Relaxed point defects in Ba2Y2O5 (C2/m)

Each is one defect in a periodic cell, named by the atoms that it adds and removes. Nearby atoms may have rearranged, and its site needn't be the most stable one. Unless it was free, the lattice is the bulk crystal's, which may come from another functional.

One interstitial Li atom (Ba32LiO80Y32, charge +1), relaxed in r2SCAN:
145
Lattice="-7.8594 0 11.7846 -12.3456 8.5982 0.0025 -12.3456 -8.5982 0.0025" pbc="T T T"
O -12.341 4.307 0.013
O -12.341 8.591 0.012
Ba -7.876 -4.305 0.138
Ba -20.204 0.005 0.112
Ba -7.876 0.005 0.138
Ba -7.858 4.294 0.11
Ba -14.041 6.448 0.138
Ba -14.052 -6.494 0.15
Ba -14.05 -2.149 0.162
Ba -14.052 2.195 0.15
O -14.794 -4.333 1.593
O -8.651 -2.15 1.626
O -20.984 -2.15 1.598
O -14.794 0.034 1.593
O -2.474 -0.011 1.629
O -20.988 2.135 1.637
O -8.642 2.163 1.634
O -14.82 4.309 1.631
O -18.086 -4.299 2.232
O -18.086 0.001 2.232
O -11.923 -6.462 2.268
O -11.938 -2.149 2.252
O -5.763 0.002 2.259
O -11.923 2.163 2.268
O -18.109 4.297 2.261
O -11.913 6.449 2.266
Y -12.567 -4.316 2.441
Y -18.749 -2.149 2.362
Y -6.416 -2.149 2.438
Y -12.567 0.017 2.441
Y -18.757 2.145 2.438
Y -6.411 2.155 2.435
Y -24.925 -0.014 2.456
Y -12.579 4.314 2.454
Y -16.018 -4.321 3.406
Y -22.195 -2.15 3.446
Y -16.018 0.022 3.407
O -16.608 -2.15 3.501
Y -9.871 -2.15 3.466
Y -3.709 -0.006 3.458
Y -22.208 2.133 3.476
Y -9.862 2.165 3.473
Y -16.055 4.305 3.461
O -16.701 -6.452 3.637
O -10.521 -4.307 3.635
O -10.521 0.008 3.635
O -16.701 2.153 3.637
O -16.709 6.448 3.648
O -22.864 -0.011 3.66
O -10.518 4.31 3.658
O -19.966 -2.149 4.235
O -13.806 -4.302 4.264
O -7.638 -2.149 4.276
O -26.153 -0.005 4.29
O -13.805 0.004 4.264
O -19.964 2.129 4.292
O -7.618 2.171 4.29
O -13.807 4.305 4.288
Ba -14.538 -2.149 5.742
Ba -14.582 -6.451 5.756
Ba -20.747 -4.275 5.789
Ba -17.849 -2.149 5.772
Ba -20.747 -0.024 5.789
Ba -8.409 0.001 5.758
Ba -14.582 2.151 5.756
Ba -20.755 4.298 5.761
Ba -14.589 6.449 5.755
O -16.302 -4.307 5.873
O -22.412 -2.15 5.935
O -10.114 -2.15 5.884
O -16.301 0.008 5.873
O -3.955 0.019 5.883
O -22.442 2.139 5.911
O -10.097 2.16 5.909
O -16.3 4.28 5.886
Ba -17.956 -6.44 6.01
Ba -11.785 -4.304 6.02
Ba -24.141 0.002 6.036
Ba -11.785 0.004 6.02
Ba -17.956 2.141 6.011
Ba -11.795 4.296 6.034
Ba -17.975 6.449 6.028
O -24.901 -2.15 7.522
O -12.583 -2.15 7.504
O -6.405 0.024 7.506
O -12.582 2.138 7.511
O -24.928 2.159 7.514
O -18.751 4.275 7.508
O -18.796 -3.935 7.596
O -18.796 -0.363 7.596
O -15.883 -6.432 8.138
O -15.863 -2.149 8.127
O -9.688 -0.006 8.14
O -15.883 2.134 8.138
O -22.034 4.306 8.142
O -15.855 6.449 8.138
O -22.032 -4.304 8.216
O -22.032 0.005 8.216
Y -16.513 -4.272 8.328
Li -19.066 -2.15 8.269
Y -22.69 -2.149 8.337
Y -10.346 -2.149 8.323
Y -28.858 0.005 8.324
Y -16.513 -0.026 8.328
Y -10.355 2.132 8.331
Y -22.701 2.167 8.333
Y -16.513 4.294 8.321
Y -26.151 -2.15 9.345
Y -13.802 -2.15 9.347
Y -7.625 -0.021 9.344
Y -13.815 2.134 9.343
Y -26.16 2.165 9.345
Y -19.971 4.32 9.347
O -20.636 -6.491 9.534
Y -20.025 -4.382 9.452
O -14.483 -4.287 9.519
O -20.495 -2.15 9.507
O -26.796 0.008 9.508
O -14.483 -0.012 9.52
Y -20.025 0.083 9.452
O -20.636 2.191 9.534
O -14.45 4.291 9.505
O -20.634 6.449 9.527
O -17.753 -4.321 10.167
O -23.89 -2.149 10.178
O -11.573 -2.149 10.16
O -30.081 -0.001 10.162
O -17.753 0.022 10.167
O -11.576 2.125 10.165
O -23.921 2.174 10.168
O -17.735 4.3 10.159
Ba -24.68 -4.318 11.622
Ba -24.68 0.019 11.622
Ba -18.503 -6.488 11.685
Ba -18.511 -2.149 11.686
Ba -12.356 -0.013 11.659
Ba -18.503 2.188 11.685
Ba -24.702 4.312 11.662
Ba -18.512 6.449 11.657
O -20.218 -4.312 11.773
O -26.378 -2.149 11.76
O -14.049 -2.15 11.78
O -20.218 0.013 11.773
O -14.046 2.144 11.772
O -26.391 2.155 11.775

One interstitial C atom (Ba16CO40Y16, charge +2), loosely relaxed in r2SCAN:
73
Lattice="3.9297 -8.5982 -5.8923 -3.9297 -8.5982 5.8923 -12.3456 0 0.0025" pbc="T T T"
Ba -3.924 -8.603 -5.798
O -4.72 -10.748 -4.274
O 1.528 -8.483 -4.265
O -4.706 -6.443 -4.261
C 0.209 -10.988 -3.809
Y -2.581 -10.752 -3.551
O -7.964 -10.736 -3.576
O -1.817 -8.621 -3.554
O -7.995 -6.43 -3.639
Y -2.506 -6.446 -3.482
Y -8.623 -8.584 -3.434
O -0.068 -10.788 -2.507
Y 0.278 -8.429 -2.467
Y 0.234 -4.278 -2.524
Y -5.932 -10.725 -2.411
Y -5.932 -6.425 -2.426
O -6.568 -12.923 -2.288
O -6.568 -8.571 -2.252
O -0.42 -6.388 -2.256
O -6.622 -4.293 -2.257
Y 0.177 -13.14 -2.187
O -9.937 -13.13 -1.765
O -3.666 -10.741 -1.641
O -9.866 -8.558 -1.605
O -3.682 -6.402 -1.604
O -9.943 -4.304 -1.62
Ba -4.482 -12.927 -0.203
Ba -10.623 -10.735 -0.192
Ba -4.49 -8.577 -0.165
O -0.05 -8.626 -0.162
Ba -4.504 -4.252 -0.173
Ba -10.629 -15.172 -0.074
O -0.037 -12.885 -0.051
Ba -10.645 -6.433 -0.117
Ba -10.644 -2.165 -0.109
O -6.278 -2.187 -0.059
O -6.192 -15.08 -0.012
O -6.177 -10.769 -0.043
O -6.162 -6.411 0.009
Ba -1.622 -2.005 -0.021
O -12.294 -0.014 -0.006
Ba -1.731 -15.082 0.145
Ba -7.888 -12.938 0.11
Ba -1.727 -10.723 0.136
Ba -7.848 -8.596 0.125
Ba -1.665 -6.493 0.087
Ba -7.889 -4.328 0.111
O -0.21 -4.28 0.168
O -8.666 -10.775 1.549
O -2.464 -12.872 1.58
O -2.438 -8.594 1.584
O -8.638 -6.472 1.61
O -2.873 -3.378 1.906
O -5.754 -12.908 2.183
O -11.926 -10.757 2.162
O -5.744 -8.623 2.213
O -11.896 -6.486 2.224
Y -12.596 -12.894 2.438
Y -6.426 -10.768 2.363
Y -12.568 -8.614 2.441
Y -6.43 -6.482 2.423
O -5.725 -4.293 2.393
Y -12.428 -4.306 2.468
Y -9.882 -10.761 3.402
Y -3.662 -8.656 3.406
Y -9.833 -6.513 3.467
O -4.328 -10.767 3.562
O -10.538 -8.63 3.611
O -4.353 -6.564 3.631
O -7.659 -10.776 4.214
O -13.784 -8.663 4.256
O -7.631 -6.53 4.268
Ba -8.438 -8.7 5.793

One interstitial C atom (Ba16CO40Y16, charge +4), loosely relaxed in r2SCAN:
73
Lattice="3.9297 -8.5982 -5.8923 -3.9297 -8.5982 5.8923 -12.3456 0 0.0025" pbc="T T T"
Ba -3.935 -8.49 -5.766
O 1.505 -8.571 -4.293
O -4.701 -6.497 -4.197
O -8.016 -10.821 -3.639
O -1.727 -8.561 -3.631
O -7.982 -6.483 -3.631
Y -2.248 -10.725 -3.482
Y -8.661 -8.504 -3.444
Y -2.508 -6.482 -3.4
Y 0.2 -4.384 -2.731
Y 0.246 -12.907 -2.427
Y 0.274 -8.574 -2.449
Y -5.95 -6.467 -2.391
O -0.351 -10.737 -2.293
O -6.62 -4.313 -2.265
O -6.698 -12.858 -2.181
O -6.682 -8.631 -2.21
Y -5.994 -10.715 -2.138
O -0.43 -6.402 -2.136
O -3.828 -10.72 -1.966
O -9.981 -4.513 -1.816
O -9.853 -8.624 -1.623
O -3.705 -6.478 -1.558
O -9.94 -12.901 -1.483
Ba -10.243 -2.037 -1.305
Ba -4.544 -12.968 -0.247
Ba -10.634 -6.475 -0.209
Ba -10.671 -15.065 -0.082
Ba -10.701 -10.743 -0.083
Ba -4.544 -8.566 -0.081
Ba -4.445 -4.32 -0.133
O -6.213 -15.075 -0.032
O -0.036 -12.871 -0.001
O -0.006 -8.615 -0.01
O -6.199 -6.443 0.014
Ba -1.687 -15.059 0.055
O -6.174 -10.725 0.054
Ba -1.768 -10.748 0.073
Ba -7.9 -4.343 0.108
O -6.432 -2.135 0.125
Ba -1.626 -2.078 0.122
Ba -7.932 -8.592 0.234
Ba -1.746 -6.585 0.179
Ba -7.914 -12.931 0.291
O -11.582 -3.668 0.596
O -9.887 -2.354 1.323
O -2.533 -12.907 1.429
C -11.11 -2.751 1.366
O -2.516 -8.685 1.617
O -8.658 -6.38 1.602
O -2.314 -4.35 1.606
O -8.674 -10.754 1.68
O -11.883 -6.401 2.128
O -5.793 -12.932 2.204
O -5.689 -4.286 2.238
Y -12.554 -12.969 2.335
O -5.784 -8.601 2.326
Y -12.503 -8.526 2.346
O -12.13 -10.754 2.435
Y -6.428 -6.409 2.417
Y -6.446 -10.762 2.485
Y -12.69 -4.494 2.687
Y -3.791 -8.501 3.429
Y -9.872 -6.437 3.423
Y -9.899 -10.756 3.487
O -4.308 -10.844 3.623
O -10.514 -8.582 3.579
O -4.371 -6.414 3.595
O -13.682 -8.219 4.144
O -7.658 -6.45 4.244
O -7.682 -10.769 4.34
Ba -8.407 -8.565 5.727
O -3.875 -8.66 5.793

One interstitial C atom (Ba16CO40Y16, charge +1, atomic moments summing to 0.7 μB), loosely relaxed in r2SCAN:
73
Lattice="3.9297 -8.5982 -5.8923 -3.9297 -8.5982 5.8923 -12.3456 0 0.0025" pbc="T T T"
Ba -3.901 -8.533 -5.788
O -4.679 -10.66 -4.312
O 1.452 -8.618 -4.286
O -4.723 -6.381 -4.31
O -7.723 -10.685 -3.757
O -1.813 -8.549 -3.691
O -7.991 -6.454 -3.663
Y -2.535 -10.664 -3.471
Y -8.594 -8.621 -3.456
Y -2.468 -6.412 -3.477
C 1.975 -12.099 -3.009
Y -5.852 -10.661 -2.452
Y 0.205 -8.62 -2.472
Y -5.923 -6.411 -2.453
Y 0.252 -4.296 -2.466
O -6.414 -12.879 -2.323
Y -0.187 -12.874 -2.283
O -0.4 -6.452 -2.263
O -0.654 -10.688 -2.167
O -6.575 -8.545 -2.233
O -6.61 -4.297 -2.238
O -9.832 -12.935 -1.976
O -3.707 -10.666 -1.61
O -9.843 -8.628 -1.641
O -3.672 -6.393 -1.622
O -9.874 -4.307 -1.641
Ba -10.557 -2.072 -0.261
Ba -10.69 -15.047 -0.172
Ba -4.458 -12.883 -0.19
Ba -10.693 -10.727 -0.209
Ba -10.574 -6.507 -0.231
Ba -4.491 -8.532 -0.136
Ba -4.473 -4.287 -0.101
O -6.182 -15.008 -0.037
O 0.002 -12.887 -0.047
O -6.18 -10.767 -0.012
O -12.33 -8.584 -0.006
O -6.144 -6.412 0.005
O -12.321 -4.288 0.02
O -6.142 -2.167 -0.02
Ba -7.858 -12.881 0.058
Ba -7.845 -8.647 0.128
Ba -1.634 -6.446 0.136
Ba -1.75 -15.102 0.202
Ba -1.763 -10.668 0.228
Ba -7.865 -4.284 0.157
Ba -1.631 -2.128 0.176
O -2.448 -12.895 1.609
O -8.657 -10.8 1.581
O -2.473 -8.512 1.616
O -8.623 -6.493 1.588
O -2.544 -4.348 1.904
O -5.714 -12.896 2.204
O -11.928 -10.743 2.236
O -5.754 -8.625 2.237
O -11.782 -6.464 2.19
Y -12.127 -4.268 2.252
O -5.907 -4.284 2.299
Y -12.573 -12.894 2.432
Y -6.391 -10.777 2.429
Y -12.528 -8.573 2.424
Y -6.453 -6.498 2.415
Y -9.861 -10.776 3.429
Y -3.724 -8.575 3.434
Y -9.798 -6.498 3.445
O -4.321 -10.743 3.62
O -10.498 -8.623 3.622
O -4.473 -6.467 3.675
O -13.779 -8.52 4.244
O -7.598 -10.806 4.273
O -7.631 -6.503 4.272
Ba -8.407 -8.651 5.731
O -3.917 -8.584 5.869

One interstitial C atom (Ba16CO40Y16, charge +3, atomic moments summing to 0.4 μB), loosely relaxed in r2SCAN:
73
Lattice="3.9297 -8.5982 -5.8923 -3.9297 -8.5982 5.8923 -12.3456 0 0.0025" pbc="T T T"
Ba -3.956 -8.573 -5.777
O 3.797 -8.614 -5.705
O -4.709 -10.743 -4.28
O -4.711 -6.426 -4.293
O 1.063 -9.577 -4.059
O -7.925 -10.765 -3.569
C 0.717 -10.707 -3.553
O -7.972 -6.425 -3.643
Y -2.609 -10.748 -3.53
O -1.78 -8.625 -3.513
Y -2.504 -6.416 -3.482
Y -8.461 -8.619 -3.414
Y 0.264 -4.254 -2.557
O -0.024 -10.737 -2.476
Y 0.157 -13.197 -2.35
Y -5.918 -10.759 -2.4
Y -5.923 -6.399 -2.441
O -6.564 -12.939 -2.277
O -6.542 -8.579 -2.284
O -0.427 -6.336 -2.275
O -6.605 -4.272 -2.256
Y 0.135 -8.366 -2.233
O -9.945 -12.989 -1.765
O -9.972 -8.451 -1.818
O -3.68 -10.753 -1.626
O -3.693 -6.391 -1.637
O -9.916 -4.258 -1.624
Ba -4.492 -12.939 -0.198
Ba -10.636 -10.784 -0.177
Ba -4.482 -8.543 -0.196
Ba -4.483 -4.294 -0.163
Ba -1.546 -2.135 -0.225
Ba -10.658 -15.105 -0.104
O -0.051 -12.919 -0.106
O -6.205 -10.751 -0.068
O -0.048 -8.631 -0.09
Ba -10.635 -6.358 -0.11
Ba -10.617 -2.141 -0.114
O -6.178 -15.092 -0.004
O -6.22 -6.416 -0.044
O -6.16 -2.149 0.032
Ba -7.889 -12.932 0.092
Ba -7.892 -8.559 0.09
Ba -1.703 -6.468 0.142
Ba -7.854 -4.317 0.103
O -0.138 -4.291 0.125
Ba -1.73 -15.074 0.177
Ba -1.757 -10.781 0.168
O -8.668 -10.747 1.528
O -2.437 -12.922 1.571
O -2.406 -8.652 1.564
O -8.643 -6.461 1.608
O -2.853 -3.221 1.82
O -5.751 -12.883 2.177
O -11.916 -10.758 2.167
O -5.754 -8.597 2.157
O -11.888 -6.494 2.229
Y -6.427 -10.738 2.289
Y -12.568 -12.894 2.45
Y -12.576 -8.621 2.45
Y -6.435 -6.479 2.428
O -5.733 -4.27 2.383
Y -12.435 -4.309 2.467
Y -3.668 -8.59 3.312
Y -9.848 -10.761 3.393
O -4.247 -10.722 3.448
Y -9.855 -6.507 3.448
O -10.528 -8.64 3.66
O -4.502 -6.584 3.821
O -7.636 -10.737 4.181
O -13.854 -8.619 4.271
O -7.64 -6.533 4.281
Ba -8.457 -8.654 5.707

One interstitial Co atom (Ba16CoO40Y16, charge +3), loosely relaxed in r2SCAN:
73
Lattice="3.9297 -8.5982 -5.8923 -3.9297 -8.5982 5.8923 -12.3456 0 0.0025" pbc="T T T"
O -8.381 -8.552 -5.833
Ba -3.924 -8.553 -5.759
O -4.718 -10.744 -4.273
O -4.722 -6.397 -4.287
O 1.488 -9.158 -4.119
O -8.459 -10.749 -3.636
O -7.996 -6.419 -3.619
Y -2.57 -10.749 -3.531
Y -8.564 -8.56 -3.531
O -1.812 -8.637 -3.548
Y -2.498 -6.414 -3.478
Co -10.373 -10.749 -2.944
Y 0.263 -4.307 -2.502
Y 0.155 -12.936 -2.37
Y -5.856 -10.749 -2.369
Y 0.157 -8.562 -2.368
Y -5.911 -6.413 -2.424
O -6.599 -12.866 -2.344
O 0.073 -10.749 -2.254
O -6.598 -8.63 -2.343
O -0.414 -6.419 -2.283
O -6.591 -4.289 -2.231
O -9.89 -12.338 -1.775
O -9.888 -9.164 -1.776
O -3.701 -10.753 -1.625
O -3.688 -6.401 -1.612
O -9.899 -4.348 -1.594
Ba -10.592 -2.153 -0.177
Ba -10.653 -15.045 -0.098
Ba -4.488 -12.944 -0.141
O -0.03 -12.947 -0.07
Ba -4.489 -8.556 -0.143
O -0.029 -8.551 -0.068
Ba -10.652 -6.453 -0.101
Ba -4.441 -4.247 -0.087
Ba -1.579 -2.149 -0.127
O -6.169 -15.051 -0.001
O -6.183 -10.75 -0.037
O -6.169 -6.446 -0.002
O -6.164 -2.15 0.03
Ba -1.689 -15.051 0.097
Ba -7.902 -12.847 0.086
Ba -10.761 -10.75 0.127
Ba -7.9 -8.65 0.088
Ba -1.689 -6.447 0.091
O -12.312 -4.348 0.059
Ba -7.855 -4.344 0.132
Ba -1.747 -10.747 0.167
O -2.441 -12.936 1.583
O -8.613 -10.744 1.635
O -2.442 -8.553 1.584
O -8.653 -6.494 1.606
O -2.443 -3.737 1.774
O -5.749 -12.889 2.226
O -5.749 -8.61 2.225
O -11.928 -6.481 2.273
O -5.744 -4.264 2.343
O -12.055 -10.75 2.38
Y -6.418 -10.748 2.393
Y -6.428 -6.486 2.415
Y -12.494 -4.338 2.361
Y -12.603 -12.904 2.492
Y -12.603 -8.595 2.493
Y -3.667 -8.596 3.39
Y -9.854 -10.748 3.496
O -4.219 -10.749 3.508
Y -9.841 -6.486 3.471
O -4.344 -6.481 3.611
O -10.523 -8.608 3.66
O -7.656 -10.754 4.257
O -13.829 -8.558 4.299
O -7.617 -6.507 4.281
Ba -8.371 -8.654 5.805

One interstitial Co atom (Ba16CoO40Y16, charge +1, atomic moments summing to 2 μB), relaxed in r2SCAN:
73
Lattice="3.9297 -8.5982 -5.8923 -3.9297 -8.5982 5.8923 -12.3456 0 0.0025" pbc="T T T"
Ba -3.904 -8.588 -5.767
O -4.683 -10.754 -4.298
O -4.695 -6.419 -4.305
O 1.501 -8.849 -4.235
O -8.025 -10.759 -3.665
O -7.957 -6.441 -3.659
O -1.815 -8.605 -3.626
Y -2.468 -10.758 -3.483
Y -8.557 -8.593 -3.525
Y -2.466 -6.431 -3.49
Co -10.362 -10.758 -2.968
Y -5.894 -10.758 -2.456
Y 0.278 -4.319 -2.488
Y 0.194 -12.926 -2.412
Y 0.196 -8.59 -2.415
Y -5.895 -6.431 -2.45
O -6.548 -12.911 -2.311
O -0.328 -10.757 -2.278
O -6.546 -8.604 -2.311
O -0.406 -6.439 -2.279
O -6.576 -4.299 -2.264
O -9.864 -12.669 -1.704
O -9.864 -8.874 -1.71
O -3.676 -10.762 -1.64
O -3.667 -6.427 -1.635
O -9.857 -4.357 -1.628
Ba -10.621 -15.026 -0.159
Ba -4.459 -12.929 -0.173
Ba -4.46 -8.59 -0.171
Ba -10.622 -6.491 -0.158
Ba -10.587 -2.163 -0.184
Ba -4.442 -4.28 -0.121
Ba -1.602 -2.158 -0.052
O -12.286 -17.18 0.002
O -6.147 -15.058 -0.024
O -0.008 -12.936 -0.048
Ba -10.689 -10.763 0.007
O -6.156 -10.758 -0.043
O -0.004 -8.58 -0.048
O -6.146 -6.459 -0.024
O -12.288 -4.337 0.002
O -6.135 -2.16 -0.004
Ba -1.673 -15.091 0.114
Ba -7.849 -12.877 0.075
Ba -1.704 -10.756 0.137
Ba -7.85 -8.639 0.071
Ba -1.673 -6.425 0.112
Ba -7.833 -4.329 0.126
O -2.436 -12.945 1.581
O -8.606 -10.752 1.61
O -2.435 -8.563 1.581
O -8.626 -6.494 1.586
O -2.43 -4.047 1.665
O -5.717 -12.897 2.217
O -5.719 -8.62 2.218
O -11.888 -6.478 2.233
O -11.98 -10.759 2.309
O -5.745 -4.314 2.265
Y -12.571 -12.917 2.441
Y -6.386 -10.758 2.381
Y -12.57 -8.599 2.442
Y -6.397 -6.487 2.402
Y -12.489 -4.325 2.368
Y -3.651 -8.6 3.405
Y -9.826 -6.486 3.442
Y -9.836 -10.759 3.464
O -4.243 -10.758 3.538
O -10.505 -8.619 3.628
O -4.337 -6.479 3.612
O -7.616 -10.762 4.236
O -13.787 -8.571 4.264
O -7.599 -6.502 4.257
Ba -8.374 -8.639 5.773

One interstitial Co atom (Ba16CoO40Y16, charge +2, atomic moments summing to 2.9 μB), loosely relaxed in r2SCAN:
73
Lattice="3.9297 -8.5982 -5.8923 -3.9297 -8.5982 5.8923 -12.3456 0 0.0025" pbc="T T T"
O -8.374 -8.559 -5.854
Ba -3.925 -8.57 -5.741
O -4.706 -10.746 -4.275
O -4.719 -6.397 -4.286
O 1.487 -9 -4.179
O -8.17 -10.749 -3.659
O -1.827 -8.607 -3.582
O -7.985 -6.426 -3.632
Y -2.511 -10.748 -3.479
Y -8.559 -8.568 -3.522
Y -2.496 -6.417 -3.474
Co 1.962 -10.749 -2.951
Y 0.26 -4.31 -2.484
Y 0.149 -12.932 -2.376
Y -5.901 -10.748 -2.419
Y 0.15 -8.566 -2.378
Y -5.913 -6.417 -2.426
O -6.582 -12.892 -2.314
O -6.583 -8.605 -2.313
O -0.425 -6.424 -2.265
O -0.232 -10.748 -2.241
O -6.596 -4.289 -2.235
O -9.897 -12.499 -1.719
O -9.896 -9.017 -1.723
O -3.704 -10.754 -1.621
O -3.69 -6.406 -1.613
O -9.888 -4.357 -1.601
Ba -4.486 -12.929 -0.154
Ba -4.487 -8.571 -0.156
Ba -10.595 -2.151 -0.176
Ba -10.642 -15.023 -0.123
Ba -10.644 -6.475 -0.121
Ba -4.454 -4.262 -0.091
Ba -1.588 -2.147 -0.117
O -6.171 -15.048 -0.004
O -0.037 -12.94 -0.046
O -6.187 -10.749 -0.036
O -0.034 -8.558 -0.046
O -6.17 -6.449 -0.003
O -12.307 -4.34 0.039
O -6.153 -2.151 0.032
Ba -1.698 -15.076 0.12
Ba -7.884 -12.857 0.085
Ba -10.752 -10.752 0.111
Ba -7.886 -8.638 0.086
Ba -1.697 -6.423 0.117
Ba -7.853 -4.328 0.149
Ba -1.743 -10.746 0.17
O -2.452 -12.947 1.595
O -8.629 -10.744 1.635
O -2.453 -8.542 1.595
O -8.65 -6.492 1.606
O -2.444 -3.882 1.717
O -5.743 -12.888 2.229
O -5.743 -8.611 2.228
O -11.917 -6.474 2.261
O -5.758 -4.294 2.31
O -12.033 -10.75 2.365
Y -6.415 -10.749 2.387
Y -6.426 -6.484 2.418
Y -12.49 -4.331 2.372
Y -12.601 -12.908 2.477
Y -12.6 -8.59 2.476
Y -3.669 -8.591 3.409
Y -9.856 -10.749 3.5
O -4.238 -10.748 3.521
Y -9.844 -6.483 3.467
O -4.355 -6.475 3.627
O -10.528 -8.61 3.658
O -7.643 -10.755 4.252
O -13.816 -8.55 4.291
O -7.62 -6.502 4.279
Ba -8.386 -8.639 5.801

One interstitial Co atom (Ba16CoO40Y16, charge +4, atomic moments summing to 1 μB), relaxed in r2SCAN:
73
Lattice="3.9297 -8.5982 -5.8923 -3.9297 -8.5982 5.8923 -12.3456 0 0.0025" pbc="T T T"
O -8.39 -8.559 -5.818
Ba -3.926 -8.547 -5.761
O -4.723 -10.745 -4.271
O -4.721 -6.386 -4.287
O 1.484 -9.215 -4.094
O -8.555 -10.749 -3.636
O -8.006 -6.42 -3.618
Y -2.584 -10.749 -3.547
O -1.806 -8.644 -3.534
Y -8.532 -8.546 -3.542
Y -2.503 -6.408 -3.479
Co -10.377 -10.749 -2.947
Y 0.266 -4.308 -2.516
Y 0.122 -12.952 -2.357
O -6.604 -12.856 -2.363
Y -5.831 -10.749 -2.351
O -6.605 -8.64 -2.362
Y 0.122 -8.545 -2.357
Y -5.908 -6.408 -2.42
O 0.153 -10.748 -2.261
O -0.404 -6.419 -2.284
O -6.59 -4.29 -2.231
O -9.892 -12.282 -1.803
O -9.891 -9.219 -1.804
O -3.69 -10.753 -1.627
O -3.69 -6.394 -1.612
O -9.91 -4.357 -1.589
Ba -10.571 -2.152 -0.195
Ba -1.571 -2.149 -0.152
Ba -10.653 -15.055 -0.091
Ba -4.486 -12.95 -0.137
O -0.021 -12.938 -0.082
O -0.021 -8.56 -0.083
Ba -4.486 -8.549 -0.137
Ba -10.653 -6.444 -0.088
Ba -4.448 -4.237 -0.094
O -6.17 -15.049 -0.002
O -6.172 -10.749 -0.035
O -6.17 -6.449 -0.001
O -6.169 -2.15 0.029
Ba -1.688 -15.041 0.084
Ba -7.893 -12.834 0.087
Ba -10.769 -10.75 0.148
Ba -7.893 -8.662 0.089
Ba -1.687 -6.456 0.082
Ba -7.855 -4.352 0.131
O -12.32 -4.34 0.075
Ba -1.77 -10.748 0.188
O -2.431 -12.947 1.582
O -8.619 -10.744 1.634
O -2.431 -8.544 1.583
O -8.65 -6.505 1.607
O -2.446 -3.681 1.8
O -5.751 -12.89 2.226
O -5.751 -8.609 2.226
O -11.936 -6.482 2.277
O -12.068 -10.75 2.396
Y -6.421 -10.749 2.378
Y -6.431 -6.492 2.415
Y -12.462 -4.354 2.351
O -5.735 -4.257 2.358
Y -12.607 -12.907 2.51
Y -12.607 -8.591 2.51
Y -3.664 -8.59 3.376
Y -9.85 -10.748 3.51
O -4.203 -10.748 3.491
Y -9.838 -6.491 3.473
O -4.333 -6.479 3.611
O -10.52 -8.608 3.66
O -7.651 -10.754 4.254
O -13.839 -8.55 4.304
O -7.619 -6.514 4.281
Ba -8.377 -8.664 5.8

One interstitial Ni atom (Ba16NiO40Y16, charge +2, atomic moments summing to 1.9 μB), loosely relaxed in r2SCAN:
73
Lattice="3.9297 -8.5982 -5.8923 -3.9297 -8.5982 5.8923 -12.3456 0 0.0025" pbc="T T T"
O -8.362 -8.56 -5.857
Ba -3.91 -8.57 -5.747
O -4.694 -10.746 -4.277
O -4.708 -6.397 -4.291
O 1.499 -9.005 -4.181
O -8.182 -10.749 -3.644
O -1.813 -8.605 -3.587
O -7.972 -6.423 -3.637
Y -2.492 -10.749 -3.487
Y -8.551 -8.564 -3.526
Y -2.484 -6.416 -3.481
Ni -10.363 -10.749 -2.952
Y 0.274 -4.309 -2.492
Y 0.168 -12.931 -2.381
Y -5.891 -10.748 -2.422
Y 0.169 -8.567 -2.383
Y -5.9 -6.415 -2.428
O -6.57 -12.892 -2.322
O -0.208 -10.749 -2.262
O -6.569 -8.604 -2.322
O -0.409 -6.424 -2.273
O -6.583 -4.287 -2.24
O -9.883 -12.495 -1.727
O -9.881 -9.018 -1.73
O -3.689 -10.754 -1.631
O -3.675 -6.406 -1.618
O -9.876 -4.35 -1.605
Ba -4.473 -12.927 -0.161
Ba -4.474 -8.573 -0.162
Ba -10.586 -2.152 -0.17
Ba -10.631 -15.024 -0.129
O -0.021 -12.939 -0.051
O -0.018 -8.559 -0.052
Ba -10.631 -6.473 -0.128
Ba -4.442 -4.26 -0.097
Ba -1.581 -2.148 -0.108
O -6.156 -15.048 -0.009
O -6.174 -10.749 -0.042
O -6.156 -6.45 -0.008
O -12.294 -4.34 0.035
O -6.139 -2.151 0.026
Ba -1.682 -15.073 0.113
Ba -7.869 -12.857 0.081
Ba -10.732 -10.751 0.092
Ba -7.87 -8.638 0.079
Ba -1.682 -6.426 0.11
Ba -7.838 -4.328 0.143
Ba -1.727 -10.746 0.154
O -2.436 -12.941 1.588
O -8.614 -10.743 1.629
O -2.437 -8.548 1.589
O -8.638 -6.493 1.601
O -2.432 -3.882 1.715
O -5.728 -12.887 2.224
O -5.729 -8.613 2.224
O -11.903 -6.476 2.256
O -5.744 -4.296 2.305
O -12.015 -10.749 2.352
Y -6.4 -10.75 2.385
Y -6.413 -6.485 2.412
Y -12.482 -4.333 2.366
Y -12.586 -12.906 2.475
Y -12.586 -8.591 2.475
Y -3.656 -8.592 3.402
Y -9.842 -10.749 3.491
O -4.228 -10.749 3.524
Y -9.829 -6.484 3.465
O -4.339 -6.476 3.62
O -10.515 -8.611 3.652
O -7.628 -10.754 4.247
O -13.805 -8.556 4.287
O -7.605 -6.502 4.275
Ba -8.373 -8.641 5.796
